Relaxed surfaces of Zr2NbC3 (P-3m1)

Miller indices refer to the conventional cell with roughly a = 3.3 Å, c = 8.0 Å. A slab's termination, or an adsorbate's site, needn't be the most stable one. Unless it was free, the lattice is the bulk crystal's, which may come from another functional.

A (10-12) slab (15 C, 5 Nb and 10 Zr atoms), relaxed in r2SCAN:
30
Lattice="3.2707 0 0 0 9.8276 0 0 0 24.3489" pbc="T T F"
C 0 3.29 7.516
Zr 1.635 1.622 7.585
Zr 1.635 4.953 7.629
C 0 6.63 7.614
C 0 9.729 7.551
Nb 1.635 8.178 7.762
C 1.635 1.65 9.807
C 1.635 8.143 9.808
Zr 0 0.021 9.897
Zr 0 3.318 9.886
C 1.635 4.983 9.856
Nb 0 6.519 9.928
C 0 6.513 12.143
C 0 0.016 12.174
Zr 1.635 1.688 12.187
C 0 3.346 12.206
Nb 1.635 4.929 12.174
Zr 1.635 8.171 12.162
Nb 0 3.34 14.42
Zr 0 0.01 14.452
C 1.635 1.716 14.541
C 1.635 4.876 14.493
Zr 0 6.541 14.463
C 1.635 8.208 14.541
Nb 1.635 1.681 16.587
C 0 3.229 16.735
Zr 1.635 4.906 16.72
C 0 0.13 16.798
C 0 6.569 16.833
Zr 1.635 8.236 16.764
